Relaxed surfaces of GaOCl (Pca21)

Miller indices refer to the conventional cell with roughly a = 5.7 Å, b = 8.3 Å, c = 5.1 Å. A slab's termination, or an adsorbate's site, needn't be the most stable one. Unless it was free, the lattice is the bulk crystal's, which may come from another functional.

A (010) slab (8 Cl, 8 Ga and 8 O atoms), relaxed in r2SCAN+rVV10:
24
Lattice="5.1007 0 0 0 5.675 0 0 0 27.9561" pbc="T T F"
Cl 3.518 0.046 7.039
Cl 0.968 2.791 7.039
Ga 1.495 3.317 9.006
Ga 4.046 5.196 9.006
O 3.267 3.559 9.51
O 0.716 4.954 9.51
O 3.266 0.72 10.227
O 0.716 2.117 10.227
Ga 1.495 0.479 10.73
Ga 4.045 2.358 10.73
Cl 3.501 2.883 12.695
Cl 0.95 5.629 12.695
Cl 3.501 0.046 15.261
Cl 0.95 2.792 15.261
Ga 1.495 3.317 17.226
Ga 4.045 5.196 17.226
O 3.266 3.558 17.729
O 0.716 4.954 17.729
O 3.267 0.721 18.446
O 0.716 2.116 18.446
Ga 1.495 0.479 18.95
Ga 4.046 2.358 18.95
Cl 3.518 2.884 20.918
Cl 0.968 5.629 20.918

A (010) slab (12 Cl, 12 Ga and 12 O atoms), relaxed in r2SCAN+rVV10 with the first 12 atoms held:
36
Lattice="5.1007 0 0 0 5.675 0 0 0 36.2499" pbc="T T F"
Cl 3.476 0.074 15.264
Cl 0.926 2.763 15.264
Ga 1.504 3.299 17.232
Ga 4.054 5.214 17.232
O 3.291 3.546 17.731
O 0.741 4.967 17.731
O 3.291 0.708 18.519
O 0.741 2.129 18.519
Ga 1.504 0.461 19.018
Ga 4.054 2.376 19.018
Cl 3.476 2.912 20.986
Cl 0.926 5.601 20.986
Cl 3.518 0.046 7.039
Cl 0.968 2.791 7.039
Ga 1.495 3.317 9.006
Ga 4.046 5.196 9.006
O 3.267 3.559 9.51
O 0.716 4.954 9.51
O 3.266 0.72 10.227
O 0.716 2.117 10.227
Ga 1.495 0.479 10.73
Ga 4.045 2.358 10.73
Cl 3.501 2.883 12.695
Cl 0.95 5.629 12.695
Cl 3.501 0.046 23.555
Cl 0.95 2.792 23.555
Ga 1.495 3.317 25.52
Ga 4.045 5.196 25.52
O 3.266 3.558 26.023
O 0.716 4.954 26.023
O 3.267 0.721 26.74
O 0.716 2.116 26.74
Ga 1.495 0.479 27.244
Ga 4.046 2.358 27.244
Cl 3.518 2.884 29.211
Cl 0.968 5.629 29.211
